Relaxed structures: Fm-3m Pt(111) on P6/mmm ScB2(11-20)

12 cells of Pt(111) on 4 of ScB2(11-20), with [10-1] along [1-100]; the film is strained by −2.2% and −2.4% in the plane and +3.2% along its normal. The learned potential PET-MAD placed the film on the substrate, for up to three pairs of terminations. DFT then relaxed up to 6 Å on each side of the interface, with the rest of the substrate held and the rest of the film rigid, and the same atoms of each slab alone.

The interface (64 B, 72 Pt and 32 Sc atoms), relaxed in r2SCAN+rVV10:
168
Lattice="0 5.4444 0 -14.1182 0 0 0 0 38.4" pbc="T T F"
Sc -14.115 2.72 6.74
Sc -10.585 2.72 6.74
Sc -7.056 2.72 6.74
Sc -3.526 2.72 6.74
B -12.353 0.807 6.972
B -8.823 0.807 6.972
B -5.294 0.807 6.972
B -1.764 0.807 6.972
B -12.351 4.633 6.974
B -8.822 4.633 6.974
B -5.292 4.633 6.974
B -1.763 4.633 6.974
B -12.354 1.838 8.346
B -8.825 1.838 8.346
B -5.295 1.838 8.346
B -1.766 1.838 8.346
B -12.353 3.604 8.345
B -8.823 3.604 8.345
B -5.294 3.604 8.345
B -1.764 3.604 8.345
Sc -10.588 0.001 8.417
Sc -7.058 0.001 8.417
Sc -3.528 0.001 8.417
Sc 0.001 0.001 8.417
B -12.354 0.91 9.941
B -8.824 0.91 9.941
B -5.295 0.91 9.941
B -1.765 0.91 9.941
Sc -10.588 2.724 9.921
Sc -7.058 2.724 9.921
Sc -3.529 2.724 9.921
Sc 0.001 2.724 9.921
B -12.353 4.534 9.942
B -8.823 4.534 9.942
B -5.294 4.534 9.942
B -1.764 4.534 9.942
Sc -10.589 0 11.492
Sc -7.059 0 11.492
Sc -3.53 0 11.492
Sc 0 0 11.492
B -12.353 1.815 11.492
B -8.824 1.815 11.492
B -5.294 1.815 11.492
B -1.765 1.815 11.492
B -12.353 3.63 11.492
B -8.824 3.63 11.492
B -5.294 3.63 11.492
B -1.765 3.63 11.492
B -12.357 0.899 13.061
B -8.821 0.899 13.061
B -5.298 0.908 13.062
B -1.762 0.908 13.062
Sc -10.589 2.716 13.056
Sc -7.059 2.723 13.056
Sc -3.53 2.728 13.056
Sc 0 2.722 13.056
B -12.357 4.536 13.062
B -8.821 4.536 13.062
B -5.297 4.545 13.061
B -1.762 4.545 13.061
Sc -3.53 0.015 14.641
B -12.367 1.801 14.615
B -8.811 1.801 14.615
B -5.306 1.826 14.618
B -1.754 1.825 14.619
B -12.366 3.619 14.618
B -8.813 3.619 14.619
B -5.308 3.643 14.615
B -1.752 3.643 14.615
Sc -10.589 5.429 14.641
Sc -7.059 0 14.667
Sc 0 0 14.667
Sc -10.588 2.706 16.087
Sc -3.529 2.739 16.087
B -12.357 0.871 16.194
B -8.82 0.871 16.194
B -5.306 0.916 16.205
B -1.755 0.915 16.205
Sc -7.06 2.722 16.208
Sc -0.001 2.722 16.209
B -12.365 4.528 16.205
B -8.814 4.529 16.204
B -5.298 4.573 16.194
B -1.761 4.573 16.194
B -12.316 1.809 17.688
B -8.866 1.811 17.689
B -5.302 1.903 17.685
B -1.758 1.903 17.682
B -12.361 3.541 17.685
B -8.817 3.541 17.682
B -5.257 3.636 17.688
B -1.807 3.634 17.689
Sc -7.067 0 17.849
Sc -3.538 0.005 17.813
Sc -0.008 0 17.849
Sc -10.597 5.44 17.814
Pt -10.585 2.711 18.73
Pt -3.526 2.733 18.73
Pt -5.905 1.615 19.731
Pt -1.143 1.642 19.744
Pt -12.964 3.829 19.73
Pt -8.202 3.802 19.744
Pt -12.6 1.136 19.752
Pt -8.554 1.123 19.752
Pt -5.542 4.308 19.753
Pt -1.494 4.322 19.752
Pt -3.526 0.516 20.358
Pt -10.586 4.927 20.358
Pt -0.267 0.645 22.149
Pt -7.334 2.088 22.126
Pt -0.275 3.352 22.126
Pt -7.326 4.795 22.151
Pt -12.039 2.047 22.279
Pt -9.67 3.418 22.35
Pt -4.98 3.393 22.278
Pt -5.05 0.678 22.419
Pt -9.652 0.755 22.398
Pt -2.61 2.023 22.351
Pt -2.593 4.686 22.397
Pt -12.109 4.762 22.419
Pt -6.551 0.689 24.65
Pt -13.598 2.031 24.619
Pt -6.539 3.409 24.619
Pt -13.61 4.75 24.649
Pt -11.243 0.681 24.7
Pt -1.811 0.67 24.677
Pt -4.181 2.049 24.686
Pt -8.866 2.055 24.655
Pt -11.24 3.391 24.686
Pt -1.807 3.384 24.655
Pt -8.87 4.77 24.677
Pt -4.184 4.758 24.7
Pt -12.767 0.677 27.001
Pt -8.061 0.677 27.001
Pt -3.355 0.677 27.001
Pt -10.414 2.038 27.001
Pt -5.708 2.038 27.001
Pt -1.002 2.038 27.001
Pt -12.767 3.4 27.001
Pt -8.061 3.4 27.001
Pt -3.355 3.4 27.001
Pt -10.414 4.761 27.001
Pt -5.708 4.761 27.001
Pt -1.002 4.761 27.001
Pt -9.629 0.677 29.329
Pt -4.923 0.677 29.329
Pt -0.217 0.677 29.329
Pt -11.982 2.038 29.329
Pt -7.276 2.038 29.329
Pt -2.57 2.038 29.329
Pt -9.629 3.399 29.329
Pt -4.923 3.399 29.329
Pt -0.217 3.399 29.329
Pt -11.982 4.76 29.329
Pt -7.276 4.76 29.329
Pt -2.57 4.76 29.329
Pt -11.197 0.679 31.7
Pt -6.491 0.679 31.7
Pt -1.785 0.679 31.7
Pt -13.55 2.04 31.7
Pt -8.844 2.04 31.7
Pt -4.138 2.04 31.7
Pt -11.197 3.401 31.7
Pt -6.491 3.401 31.7
Pt -1.785 3.401 31.7
Pt -13.55 4.763 31.7
Pt -8.844 4.763 31.7
Pt -4.138 4.763 31.7

The slab of P6/mmm ScB2(11-20) alone (64 B and 32 Sc atoms), relaxed in r2SCAN+rVV10:
96
Lattice="0 5.4444 0 -14.1182 0 0 0 0 25.6" pbc="T T F"
Sc -14.115 2.72 7.268
Sc -10.585 2.72 7.268
Sc -7.056 2.72 7.268
Sc -3.526 2.72 7.268
B -12.353 0.807 7.499
B -8.823 0.807 7.499
B -5.294 0.807 7.499
B -1.764 0.807 7.499
B -12.351 4.633 7.502
B -8.822 4.633 7.502
B -5.292 4.633 7.502
B -1.763 4.633 7.502
Sc -10.588 0.001 8.945
Sc -7.058 0.001 8.945
Sc -3.528 0.001 8.945
Sc 0.001 0.001 8.945
B -12.354 1.838 8.874
B -8.825 1.838 8.874
B -5.295 1.838 8.874
B -1.766 1.838 8.874
B -12.353 3.604 8.872
B -8.823 3.604 8.872
B -5.294 3.604 8.872
B -1.764 3.604 8.872
Sc -10.588 2.724 10.449
Sc -7.058 2.724 10.449
Sc -3.529 2.724 10.449
Sc 0.001 2.724 10.449
B -12.354 0.91 10.468
B -8.824 0.91 10.468
B -5.295 0.91 10.468
B -1.765 0.91 10.468
B -12.353 4.534 10.469
B -8.823 4.534 10.469
B -5.294 4.534 10.469
B -1.764 4.534 10.469
Sc -10.589 0 12.019
Sc -7.059 0 12.019
Sc -3.53 0 12.019
Sc 0 0 12.019
B -12.353 1.815 12.019
B -8.824 1.815 12.019
B -5.294 1.815 12.019
B -1.765 1.815 12.019
B -12.353 3.63 12.019
B -8.824 3.63 12.019
B -5.294 3.63 12.019
B -1.765 3.63 12.019
B -12.353 0.901 13.582
B -8.824 0.901 13.582
B -5.294 0.901 13.582
B -1.765 0.901 13.582
Sc -10.589 2.722 13.601
Sc -7.059 2.722 13.601
Sc -3.53 2.722 13.601
Sc 0 2.722 13.601
B -12.353 4.543 13.582
B -8.824 4.543 13.582
B -5.294 4.543 13.582
B -1.765 4.543 13.582
B -12.353 1.81 15.143
B -8.824 1.81 15.143
B -5.294 1.81 15.143
B -1.765 1.81 15.143
B -12.354 3.634 15.143
B -8.824 3.634 15.143
B -5.294 3.634 15.143
B -1.765 3.634 15.143
Sc -10.589 0 15.179
Sc -7.059 0 15.179
Sc -3.53 0 15.179
Sc 0 0 15.179
B -12.354 0.885 16.744
B -8.824 0.885 16.744
B -5.294 0.885 16.744
B -1.765 0.885 16.744
Sc -10.589 2.722 16.694
Sc -7.059 2.722 16.694
Sc -3.53 2.722 16.694
Sc 0 2.722 16.694
B -12.353 4.56 16.744
B -8.824 4.56 16.744
B -5.294 4.56 16.744
B -1.765 4.56 16.744
B -12.353 1.904 18.134
B -8.824 1.904 18.134
B -5.294 1.904 18.134
B -1.765 1.904 18.134
B -12.353 3.541 18.134
B -8.824 3.541 18.134
B -5.294 3.54 18.134
B -1.765 3.541 18.134
Sc -10.588 0 18.421
Sc -7.059 0 18.421
Sc -3.529 0 18.421
Sc 0 0 18.422

The strained slab of Fm-3m Pt(111) alone (72 Pt atoms), relaxed in r2SCAN+rVV10:
72
Lattice="0 5.4444 0 -14.1182 0 0 0 0 25.6" pbc="T T F"
Pt -12.993 0.585 6.963
Pt -8.287 0.585 6.964
Pt -3.581 0.585 6.964
Pt -10.639 1.946 6.963
Pt -5.934 1.947 6.964
Pt -1.228 1.946 6.964
Pt -12.993 3.307 6.963
Pt -8.287 3.308 6.964
Pt -3.581 3.307 6.964
Pt -10.639 4.668 6.963
Pt -5.934 4.669 6.963
Pt -1.228 4.668 6.964
Pt -9.789 0.623 9.308
Pt -5.083 0.624 9.308
Pt -0.377 0.624 9.308
Pt -12.142 1.984 9.308
Pt -7.436 1.984 9.308
Pt -2.73 1.985 9.309
Pt -9.789 3.345 9.308
Pt -5.083 3.346 9.308
Pt -0.377 3.346 9.308
Pt -12.142 4.706 9.307
Pt -7.436 4.707 9.308
Pt -2.73 4.707 9.308
Pt -11.284 0.666 11.639
Pt -6.578 0.666 11.639
Pt -1.872 0.666 11.639
Pt -13.637 2.027 11.639
Pt -8.931 2.027 11.639
Pt -4.225 2.027 11.639
Pt -11.284 3.388 11.639
Pt -6.578 3.388 11.639
Pt -1.872 3.388 11.639
Pt -13.637 4.75 11.639
Pt -8.931 4.749 11.639
Pt -4.225 4.749 11.639
Pt -12.819 0.689 13.963
Pt -8.113 0.689 13.963
Pt -3.407 0.689 13.963
Pt -10.466 2.05 13.963
Pt -5.76 2.05 13.963
Pt -1.054 2.05 13.963
Pt -12.819 3.411 13.963
Pt -8.113 3.411 13.963
Pt -3.407 3.411 13.963
Pt -10.466 4.772 13.963
Pt -5.76 4.772 13.963
Pt -1.054 4.772 13.963
Pt -9.681 0.688 16.292
Pt -4.975 0.688 16.292
Pt -0.269 0.688 16.292
Pt -12.034 2.049 16.292
Pt -7.328 2.049 16.292
Pt -2.622 2.049 16.292
Pt -9.681 3.41 16.292
Pt -4.975 3.41 16.292
Pt -0.269 3.41 16.292
Pt -12.034 4.771 16.292
Pt -7.328 4.771 16.292
Pt -2.622 4.771 16.292
Pt -11.249 0.691 18.662
Pt -6.543 0.691 18.662
Pt -1.837 0.691 18.662
Pt -13.602 2.052 18.662
Pt -8.896 2.052 18.662
Pt -4.19 2.052 18.662
Pt -11.249 3.413 18.662
Pt -6.543 3.413 18.662
Pt -1.837 3.413 18.662
Pt -13.602 4.774 18.662
Pt -8.896 4.774 18.662
Pt -4.19 4.774 18.662
